Relaxed surfaces of WZr15N16 (Im-3m)

Miller indices refer to the conventional cell with roughly a = 9.1 Å. A slab's termination, or an adsorbate's site, needn't be the most stable one. Unless it was free, the lattice is the bulk crystal's, which may come from another functional.

A (100) slab (32 N, 2 W and 30 Zr atoms), relaxed in RPBE with the first 32 atoms held:
64
Lattice="9.201 0 0 0 9.201 0 0 0 21.9125" pbc="T T F"
N 0 0 9.793
Zr 2.288 0 9.788
N 4.601 0 9.8
Zr 6.913 0 9.788
Zr 0 2.288 9.788
N 2.3 2.3 9.8
Zr 4.601 2.312 9.812
N 6.901 2.3 9.8
N 0 4.601 9.8
Zr 2.312 4.601 9.812
N 4.601 4.601 9.807
Zr 6.889 4.601 9.812
Zr 0 6.913 9.788
N 2.3 6.901 9.8
Zr 4.601 6.889 9.812
N 6.901 6.901 9.8
Zr 0 0 12.101
N 2.3 0 12.101
Zr 4.601 0 12.101
N 6.901 0 12.101
N 0 2.3 12.101
Zr 2.312 2.312 12.101
N 4.601 2.307 12.101
Zr 6.889 2.312 12.101
Zr 0 4.601 12.101
N 2.307 4.601 12.101
W 4.601 4.601 12.101
N 6.894 4.601 12.101
N 0 6.901 12.101
Zr 2.312 6.889 12.101
N 4.601 6.894 12.101
Zr 6.889 6.889 12.101
N 2.273 0 7.416
N 6.928 0 7.416
N 0 2.273 7.416
N 0 6.928 7.416
N 4.601 2.305 7.454
N 2.305 4.601 7.454
N 6.896 4.601 7.454
N 4.601 6.896 7.454
Zr 4.601 0 7.608
Zr 2.258 2.258 7.609
Zr 6.943 2.258 7.609
Zr 0 4.601 7.608
Zr 4.601 4.601 7.613
Zr 2.258 6.943 7.609
Zr 6.943 6.943 7.609
W 0 0 7.739
Zr 2.317 0 14.291
Zr 6.884 0 14.291
Zr 0 2.317 14.291
Zr 4.601 2.327 14.27
Zr 2.327 4.601 14.27
Zr 6.874 4.601 14.27
Zr 0 6.884 14.291
Zr 4.601 6.874 14.27
N 0 0 14.417
N 4.601 0 14.451
N 2.309 2.309 14.463
N 6.892 2.309 14.463
N 0 4.601 14.451
N 4.601 4.601 14.473
N 2.309 6.892 14.463
N 6.892 6.892 14.463

A (100) slab (32 N, 2 W and 30 Zr atoms), relaxed in RPBE with the first 32 atoms held:
64
Lattice="9.201 0 0 0 9.201 0 0 0 21.9125" pbc="T T F"
N 2.273 0 6.166
N 6.928 0 6.166
N 0 2.273 6.166
N 4.601 2.305 6.204
N 2.305 4.601 6.204
N 6.896 4.601 6.204
N 0 6.928 6.166
N 4.601 6.896 6.204
Zr 4.601 0 6.358
Zr 2.258 2.258 6.359
Zr 6.943 2.258 6.359
Zr 0 4.601 6.358
Zr 4.601 4.601 6.363
Zr 2.258 6.943 6.359
Zr 6.943 6.943 6.359
W 0 0 6.489
N 0 0 8.543
Zr 2.288 0 8.538
Zr 6.913 0 8.538
Zr 0 2.288 8.538
Zr 0 6.913 8.538
N 4.601 0 8.55
N 2.3 2.3 8.55
Zr 4.601 2.312 8.562
N 6.901 2.3 8.55
N 0 4.601 8.55
Zr 2.312 4.601 8.562
N 4.601 4.601 8.557
Zr 6.889 4.601 8.562
N 2.3 6.901 8.55
Zr 4.601 6.889 8.562
N 6.901 6.901 8.55
Zr 0 0 10.832
Zr 4.601 0 10.826
Zr 2.309 2.309 10.826
Zr 6.892 2.309 10.826
Zr 0 4.601 10.826
Zr 2.309 6.892 10.826
Zr 6.892 6.892 10.826
N 2.306 0 10.875
N 6.895 0 10.875
N 0 2.306 10.875
N 4.601 2.336 10.881
N 2.336 4.601 10.881
N 6.865 4.601 10.881
N 0 6.895 10.875
N 4.601 6.865 10.881
W 4.601 4.601 11.07
Zr 2.298 0 13.046
Zr 6.903 0 13.046
Zr 0 2.298 13.046
Zr 4.601 2.34 13.047
Zr 2.34 4.601 13.047
Zr 6.861 4.601 13.047
Zr 0 6.903 13.046
Zr 4.601 6.861 13.047
N 0 0 13.186
N 4.601 0 13.176
N 2.306 2.306 13.211
N 6.895 2.306 13.211
N 0 4.601 13.176
N 2.306 6.895 13.211
N 6.895 6.895 13.211
N 4.601 4.601 13.369

A (100) slab with H added as an adsorbate (1 H, 32 N, 2 W and 30 Zr atoms), relaxed in RPBE with the first 32 atoms held:
65
Lattice="9.201 0 0 0 9.201 0 0 0 21.9125" pbc="T T F"
N 0 0 6.246
N 4.601 0 6.212
N 2.309 2.309 6.2
N 6.892 2.309 6.2
N 0 4.601 6.212
N 4.601 4.601 6.189
N 2.309 6.892 6.2
N 6.892 6.892 6.2
Zr 2.317 0 6.371
Zr 6.884 0 6.371
Zr 0 2.317 6.371
Zr 4.601 2.327 6.393
Zr 2.327 4.601 6.393
Zr 6.874 4.601 6.393
Zr 0 6.884 6.371
Zr 4.601 6.874 6.393
Zr 0 0 8.562
N 2.3 0 8.562
Zr 4.601 0 8.562
N 6.901 0 8.562
N 0 2.3 8.562
Zr 2.312 2.312 8.562
N 4.601 2.307 8.562
Zr 6.889 2.312 8.562
Zr 0 4.601 8.562
N 2.307 4.601 8.562
W 4.601 4.601 8.562
N 6.894 4.601 8.562
N 0 6.901 8.562
Zr 2.312 6.889 8.562
N 4.601 6.894 8.562
Zr 6.889 6.889 8.562
N 0 0 10.751
Zr 2.258 0 10.868
N 4.601 0 10.904
Zr 6.943 0 10.868
Zr 0 2.258 10.868
N 2.297 2.297 10.911
Zr 4.601 2.305 10.854
N 6.904 2.297 10.911
N 0 4.601 10.904
Zr 2.305 4.601 10.854
N 4.601 4.601 10.882
Zr 6.896 4.601 10.854
Zr 0 6.943 10.868
N 2.297 6.904 10.911
Zr 4.601 6.896 10.854
N 6.904 6.904 10.911
W 0 0 13.039
Zr 4.601 0 13.071
Zr 2.254 2.254 13.083
Zr 6.947 2.254 13.083
Zr 0 4.601 13.071
Zr 4.601 4.601 13.064
Zr 2.254 6.947 13.083
Zr 6.947 6.947 13.083
N 2.307 0 13.205
N 6.894 0 13.205
N 0 2.307 13.205
N 4.601 2.299 13.213
N 2.299 4.601 13.213
N 6.902 4.601 13.213
N 0 6.894 13.205
N 4.601 6.902 13.213
H 0 0 14.799

A (100) slab with H added as an adsorbate (1 H, 32 N, 2 W and 30 Zr atoms), relaxed in RPBE with the first 32 atoms held:
65
Lattice="9.201 0 0 0 9.201 0 0 0 21.9125" pbc="T T F"
N 0 0 6.246
N 4.601 0 6.212
N 2.309 2.309 6.2
N 6.892 2.309 6.2
N 0 4.601 6.212
N 4.601 4.601 6.189
N 2.309 6.892 6.2
N 6.892 6.892 6.2
Zr 2.317 0 6.371
Zr 6.884 0 6.371
Zr 0 2.317 6.371
Zr 4.601 2.327 6.393
Zr 2.327 4.601 6.393
Zr 6.874 4.601 6.393
Zr 0 6.884 6.371
Zr 4.601 6.874 6.393
Zr 0 0 8.562
N 2.3 0 8.562
Zr 4.601 0 8.562
N 6.901 0 8.562
N 0 2.3 8.562
Zr 2.312 2.312 8.562
N 4.601 2.307 8.562
Zr 6.889 2.312 8.562
Zr 0 4.601 8.562
N 2.307 4.601 8.562
W 4.601 4.601 8.562
N 6.894 4.601 8.562
N 0 6.901 8.562
Zr 2.312 6.889 8.562
N 4.601 6.894 8.562
Zr 6.889 6.889 8.562
N 0 0 10.798
Zr 4.601 2.337 10.844
Zr 2.337 4.601 10.844
Zr 6.864 4.601 10.844
Zr 4.601 6.864 10.844
Zr 2.296 0 10.86
N 4.601 0 10.902
Zr 6.905 0 10.86
Zr 0 2.296 10.86
N 2.306 2.306 10.903
N 6.895 2.306 10.903
N 0 4.601 10.902
N 4.601 4.601 10.875
Zr 0 6.905 10.86
N 2.306 6.895 10.903
N 6.895 6.895 10.903
W 0 0 12.88
Zr 4.601 0 13.059
Zr 2.256 2.256 13.072
Zr 6.945 2.256 13.072
Zr 0 4.601 13.059
Zr 2.256 6.945 13.072
Zr 6.945 6.945 13.072
N 2.268 0 13.232
N 6.933 0 13.232
N 0 2.268 13.232
N 4.601 2.297 13.173
N 2.297 4.601 13.173
N 6.904 4.601 13.173
N 0 6.933 13.232
N 4.601 6.904 13.173
Zr 4.601 4.601 13.342
H 4.601 4.601 15.273

A (100) slab with N added as an adsorbate (33 N, 2 W and 30 Zr atoms), relaxed in RPBE with the first 32 atoms held:
65
Lattice="9.201 0 0 0 9.201 0 0 0 21.9125" pbc="T T F"
N 0 0 6.246
N 4.601 0 6.212
N 2.309 2.309 6.2
N 6.892 2.309 6.2
N 0 4.601 6.212
N 4.601 4.601 6.189
N 2.309 6.892 6.2
N 6.892 6.892 6.2
Zr 2.317 0 6.371
Zr 6.884 0 6.371
Zr 0 2.317 6.371
Zr 4.601 2.327 6.393
Zr 2.327 4.601 6.393
Zr 6.874 4.601 6.393
Zr 0 6.884 6.371
Zr 4.601 6.874 6.393
Zr 0 0 8.562
N 2.3 0 8.562
Zr 4.601 0 8.562
N 6.901 0 8.562
N 0 2.3 8.562
Zr 2.312 2.312 8.562
N 4.601 2.307 8.562
Zr 6.889 2.312 8.562
Zr 0 4.601 8.562
N 2.307 4.601 8.562
W 4.601 4.601 8.562
N 6.894 4.601 8.562
N 0 6.901 8.562
Zr 2.312 6.889 8.562
N 4.601 6.894 8.562
Zr 6.889 6.889 8.562
Zr 2.276 0 10.808
Zr 6.925 0 10.808
Zr 0 2.276 10.808
N 4.601 4.601 10.842
Zr 0 6.925 10.808
N 0 0 10.86
N 4.601 0 10.922
N 2.297 2.297 10.915
Zr 4.601 2.313 10.881
N 6.904 2.297 10.915
N 0 4.601 10.922
Zr 2.313 4.601 10.881
Zr 6.888 4.601 10.881
N 2.297 6.904 10.915
Zr 4.601 6.888 10.881
N 6.904 6.904 10.915
Zr 4.601 0 13.077
Zr 2.268 2.268 13.081
Zr 6.934 2.267 13.081
Zr 0 4.601 13.077
Zr 4.601 4.601 13.07
Zr 2.267 6.934 13.081
Zr 6.934 6.934 13.081
N 2.285 0 13.152
N 6.916 0 13.153
N 0 2.285 13.152
N 4.601 2.289 13.238
N 2.289 4.601 13.238
N 6.912 4.601 13.238
N 0 6.916 13.153
N 4.601 6.912 13.238
W 0.001 0.001 13.567
N 0.001 0.001 15.267

A (100) slab (32 N, 2 W and 30 Zr atoms), relaxed in RPBE with the first 32 atoms held:
64
Lattice="9.201 0 0 0 9.201 0 0 0 21.9125" pbc="T T F"
N 0 0 6.246
N 4.601 0 6.212
N 2.309 2.309 6.2
N 6.892 2.309 6.2
N 0 4.601 6.212
N 4.601 4.601 6.189
N 2.309 6.892 6.2
N 6.892 6.892 6.2
Zr 2.317 0 6.371
Zr 6.884 0 6.371
Zr 0 2.317 6.371
Zr 4.601 2.327 6.393
Zr 2.327 4.601 6.393
Zr 6.874 4.601 6.393
Zr 0 6.884 6.371
Zr 4.601 6.874 6.393
Zr 0 0 8.562
N 2.3 0 8.562
Zr 4.601 0 8.562
N 6.901 0 8.562
N 0 2.3 8.562
Zr 2.312 2.312 8.562
N 4.601 2.307 8.562
Zr 6.889 2.312 8.562
Zr 0 4.601 8.562
N 2.307 4.601 8.562
W 4.601 4.601 8.562
N 6.894 4.601 8.562
N 0 6.901 8.562
Zr 2.312 6.889 8.562
N 4.601 6.894 8.562
Zr 6.889 6.889 8.562
N 0 0 10.799
Zr 2.292 0 10.864
N 4.601 0 10.886
Zr 6.909 0 10.864
Zr 0 2.292 10.864
N 2.302 2.302 10.893
Zr 4.601 2.3 10.853
N 6.9 2.302 10.894
N 0 4.601 10.886
Zr 2.3 4.601 10.853
N 4.601 4.601 10.877
Zr 6.901 4.601 10.853
Zr 0 6.909 10.864
N 2.302 6.9 10.894
Zr 4.601 6.901 10.853
N 6.9 6.9 10.894
W 0.001 0.001 12.878
Zr 4.601 0 13.065
Zr 2.262 2.262 13.067
Zr 6.94 2.262 13.068
Zr 0 4.601 13.065
Zr 4.601 4.601 13.057
Zr 2.262 6.94 13.068
Zr 6.94 6.94 13.068
N 2.26 0 13.232
N 6.941 0 13.232
N 0 2.26 13.232
N 4.601 2.3 13.216
N 2.3 4.601 13.216
N 6.902 4.601 13.217
N 0 6.941 13.232
N 4.601 6.902 13.217
